Relaxed surfaces of Ca2Si2Sb3P (C2)

Miller indices refer to the conventional cell with roughly a = 11.3 Å, b = 7.1 Å, c = 7.1 Å, beta = 127.6°. A slab's termination, or an adsorbate's site, needn't be the most stable one. Unless it was free, the lattice is the bulk crystal's, which may come from another functional.

A (001) slab (12 Ca, 6 P, 18 Sb and 12 Si atoms), relaxed in r2SCAN with the first 24 atoms held:
48
Lattice="7.1455 0 0 0 10.9879 0 0 0 32.3968" pbc="T T F"
Sb 6.096 1.292 12.331
Sb 2.524 6.786 12.331
Ca 7.126 5.042 13.302
Ca 3.554 10.536 13.302
Sb 2.036 2.741 14.129
Sb 5.609 8.235 14.129
Si 0.277 0.957 14.532
Si 3.85 6.451 14.532
P 5.028 4.685 15.228
P 1.455 10.179 15.228
Si 3.85 2.918 15.923
Si 0.277 8.412 15.923
Sb 5.609 1.134 16.326
Sb 2.036 6.628 16.326
Ca 7.126 4.328 17.153
Ca 3.554 9.821 17.153
Sb 2.524 2.584 18.124
Sb 6.096 8.077 18.124
Ca 7.126 0.839 19.095
Ca 3.554 6.333 19.095
Sb 5.609 4.033 19.922
Sb 2.036 9.527 19.922
Si 3.85 2.249 20.325
Si 0.277 7.743 20.325
Ca 0.104 10.07 8.202
Sb 5.353 1.676 8.261
Sb 1.746 7.334 8.496
Si 3.732 10.72 8.772
P 1.456 3.436 9.378
Si 0.492 5.355 9.393
P 4.96 9.183 9.806
Si 0.097 1.805 10.082
Si 3.785 7.315 10.133
Sb 5.408 5.375 10.508
Sb 1.855 10.976 10.628
Ca 3.614 2.803 11.062
Ca 0.04 8.439 11.399
P 1.441 5.941 21.015
P 5.095 0.489 21.073
Si 0.136 4.287 21.849
Si 3.845 9.733 21.788
Sb 1.85 2.357 22.057
Sb 5.585 7.878 22.21
Ca 3.803 5.213 22.622
Ca 0.529 10.345 22.602
Ca 4.348 1.518 23.716
Sb 6.294 4.011 24.168
Sb 3.128 9.689 24.225

A (101) slab (12 Ca, 6 P, 18 Sb and 12 Si atoms), relaxed in r2SCAN with the first 16 atoms held:
48
Lattice="7.1455 0 0 0 16.2569 0 0 0 25.3788" pbc="T T F"
Ca 7.126 1.975 11.425
Sb 2.036 4.42 11.472
Sb 2.524 0 11.711
Si 0.277 6.23 11.731
P 1.455 8.128 11.711
Si 0.277 10.027 11.69
Sb 2.036 11.837 11.949
Ca 7.126 14.281 11.996
Ca 3.554 7.109 13.382
Sb 5.609 9.553 13.429
Si 3.85 15.16 13.648
Sb 6.096 5.133 13.668
Si 3.85 11.364 13.688
P 5.028 13.262 13.668
Sb 5.609 0.713 13.907
Ca 3.554 3.158 13.954
Sb 2.66 5.918 7.501
Sb 2.84 10.43 7.639
P 1.591 13.971 7.652
Sb 1.813 1.616 8.161
Si 1.022 11.932 8.218
Ca 0.781 8.236 8.649
Si 0.653 15.698 8.593
Ca 0.223 4.361 8.656
Ca 3.614 13.135 9.446
Sb 5.51 15.522 9.548
Si 3.681 4.902 9.554
Si 3.811 1.204 9.733
Sb 6.242 11.228 9.709
P 4.995 3.075 9.816
Sb 5.489 6.713 10.013
Ca 3.82 9.347 10.455
Ca 0.247 12.043 14.924
Sb 1.916 14.678 15.365
P 1.422 2.059 15.563
Si 0.239 3.929 15.646
Sb 2.669 10.162 15.67
Si 0.109 0.231 15.825
Sb 1.938 5.868 15.831
Ca 0.041 8.255 15.933
Ca 3.796 0.773 16.723
Ca 4.354 13.154 16.73
Si 4.226 5.692 16.786
Sb 5.386 3.517 17.217
Si 4.595 9.459 17.161
P 5.163 7.419 17.727
Sb 6.413 10.961 17.74
Sb 6.232 15.472 17.878

A (001) slab (6 Ca, 3 P, 9 Sb and 6 Si atoms), relaxed in r2SCAN with the first 10 atoms held:
24
Lattice="6.5535 0 0 -2.6579 5.9903 0 0 0 31.426" pbc="T T F"
Ca -0.608 4.634 12.331
Sb 2.241 5.815 13.302
Ca 2.316 2.732 14.273
Sb -1.188 3.201 15.1
Si 5.902 0.754 15.503
P 1.472 0.779 16.198
Si -0.347 4.818 16.894
Sb 2.107 5.321 17.297
Ca 2.915 2.343 18.124
Sb -0.79 3.524 19.095
Sb 0.986 2.06 7.786
Ca -1.073 4.861 8.458
Sb 1.998 5.577 9.112
Si 2.313 3.107 9.693
P 4.415 3.084 10.498
Si 5.312 1.113 11.065
Sb 1.194 1.641 11.538
Ca 5.728 0.495 20.085
Sb 2.352 0.801 20.805
Si 0.274 4.335 21.346
P 2.442 4.374 21.927
Si 3.054 2.392 22.812
Sb -0.954 2.859 23.194
Ca 0.711 0.013 23.327

A (110) slab (6 Ca, 3 P, 9 Sb and 6 Si atoms), relaxed in r2SCAN with the first 8 atoms held:
24
Lattice="6.5535 0 0 3.0307 6.2289 0 0 0 30.2759" pbc="T T F"
Sb 1.376 0.778 13.08
Si 1.818 3.301 13.474
Sb 4.273 3.111 14.09
Si 5.41 5.302 14.754
P 7.533 4.665 15.033
Ca 5.347 0.945 16.141
Sb 1.843 0.348 16.882
Ca 2.423 3.45 17.196
Sb 6.503 4.902 7.654
Si 4.367 0.908 8.382
Sb 6.848 0.966 8.475
Si 7.881 3.229 9.135
P 3.513 2.669 9.32
Ca 4.62 5.127 10.355
Sb 7.552 4.469 11.358
Ca 5.191 1.428 11.474
Sb 5.339 2.908 18.704
Si 5.597 5.487 19.1
Sb 8.096 5.327 19.732
Si 6.119 1.298 20.652
P 1.69 0.477 20.804
Ca 3.205 2.96 21.088
Ca 6.583 5.504 22.517
Sb 5.513 2.12 23.001

A (30-1) slab (12 Ca, 6 P, 18 Sb and 12 Si atoms), relaxed in r2SCAN with the first 16 atoms held:
48
Lattice="7.1455 0 0 0 17.4521 0 0 0 24.5645" pbc="T T F"
Sb 5.609 3.482 11.157
Ca 7.126 6.266 11.194
Si 0.277 14.72 11.242
P 5.028 8.216 11.371
Sb 6.096 16.942 11.371
Si 0.277 1.713 11.5
Ca 7.126 10.167 11.548
Sb 5.609 12.951 11.584
Ca 3.554 0.619 13.017
Sb 2.036 15.287 12.98
Si 3.85 9.073 13.065
P 1.455 2.569 13.194
Sb 2.524 11.295 13.194
Si 3.85 13.517 13.323
Ca 3.554 4.519 13.371
Sb 2.036 7.303 13.408
P 5.103 2.245 7.392
Sb 4.852 14.71 7.386
Sb 6 10.932 7.476
Sb 5.871 6.732 8.039
Si 6.66 13.261 8.187
Ca 6.487 17.375 8.163
Ca 0.106 3.734 8.407
Si 7.14 8.869 8.445
Sb 2.328 9.272 9.07
Ca 3.57 12.178 9.1
Si 4.074 2.88 9.174
P 1.264 13.97 9.364
Sb 2.074 1.188 9.645
Si 3.913 7.293 9.635
Sb 2.668 5.047 9.92
Ca 3.428 15.767 9.999
Sb 6.241 5.738 14.645
Ca 7.001 12.471 14.566
Si 0.34 3.493 14.929
Sb 5.647 9.598 14.92
P 4.837 14.267 15.2
Si 0.502 7.906 15.391
Sb 5.901 1.513 15.494
Ca 7.143 16.06 15.465
Si 3.567 1.916 16.12
Ca 3.678 7.051 16.157
Ca 2.915 10.862 16.401
Si 3.087 14.976 16.377
Sb 2.298 4.053 16.526
Sb 2.428 17.305 17.089
P 1.53 8.541 17.172
Sb 1.279 13.527 17.179

A (11-1) slab (6 Ca, 3 P, 9 Sb and 6 Si atoms), relaxed in r2SCAN with the first 8 atoms held:
24
Lattice="6.5535 0 0 -0.8649 6.8728 0 0 0 28.2874" pbc="T T F"
Sb 0.978 2.401 12.558
Ca 4.482 3.351 12.608
Si 1.818 0.02 12.956
Sb 3.408 6.282 13.162
P 0.115 6.428 14.974
Si 5.41 0.155 15.327
Ca 1.558 3.964 15.256
Sb 4.407 2.51 15.729
Sb 3.965 5.763 7.016
Ca 0.641 5.917 7.545
Sb 0.345 2.65 8.006
Si 4.621 3.804 8.332
P 3.583 2.79 9.943
Ca 4.878 0.136 10.027
Si 1.422 3.363 10.247
Sb 0.531 5.783 10.648
Sb 3.942 6.015 17.559
Ca 0.748 6.721 17.823
Si 4.797 3.634 18.046
Sb 0.709 2.968 18.246
Si 1.961 4.246 20.026
P 4.014 3.373 20.131
Ca 5.062 0.598 20.367
Sb 1.208 6.358 21.018

A (11-2) slab (8 Ca, 4 P, 12 Sb and 8 Si atoms), relaxed in r2SCAN with the first 13 atoms held:
32
Lattice="6.5535 0 0 1.7931 11.2889 0 0 0 26.5106" pbc="T T F"
Sb 3.169 9.473 11.192
Sb 3.636 5.652 11.382
Ca 6.874 10.985 11.42
Ca 7.14 6.479 11.851
P 3.638 2.026 12.269
Si 1.514 2.404 12.853
Sb 6.066 8.853 13.657
Si 3.611 9.491 13.745
Sb 7.064 4.331 14.266
Sb 0.978 0.511 14.455
Ca 4.216 5.843 14.493
Ca 4.482 1.337 14.924
P 2.773 8.174 15.343
Sb 3.069 8.16 7.586
Sb 7.035 11.269 7.73
Sb 3.878 2.499 8.21
Ca 1.699 0.272 8.717
Ca 1.934 5.129 8.721
Si 7.655 9.027 9.021
P 6.418 7.223 9.22
Si 4.275 7.576 9.786
Sb 6.978 2.761 10.523
Si 4.46 3.27 10.627
Si 7.195 8.636 16.024
Sb 3.522 3.893 16.782
Si 0.95 4.239 16.81
Ca 1.345 0.243 17.568
Sb 6.714 6.651 17.659
Sb 6.412 10.647 17.686
Ca 3.423 6.82 17.831
P 6.758 2.7 18.238
Si 4.631 2.05 18.285

A (111) slab (6 Ca, 3 P, 9 Sb and 6 Si atoms), relaxed in r2SCAN with the first 12 atoms held:
24
Lattice="6.5535 0 0 0.3728 10.1059 0 0 0 24.9449" pbc="T T F"
Ca 1.558 6.52 10.568
Si 1.514 1.522 10.943
Si 4.849 9.253 10.979
Ca 4.482 3.848 11.069
P 3.638 1.144 11.527
Sb 0.75 9.433 11.597
Sb 0.978 3.759 12.016
Sb 4.407 6.931 12.041
Ca 5.081 1.322 14.001
Si 1.818 4.056 14.412
Si 5.41 6.431 14.377
Ca 1.824 8.757 14.503
Sb 3.669 4.259 7.994
P 0.243 6.226 8.111
Ca 0.642 9.129 8.32
Si 1.246 4.308 8.633
Sb 3.961 8.748 8.582
Sb 0.105 2.098 8.823
Si 4.743 6.346 8.972
Sb 4.341 4.132 14.964
P 0.981 6.067 14.967
Sb 1.432 1.762 15.392
Sb 4.805 8.582 15.621
Ca 3.145 6.216 16.7
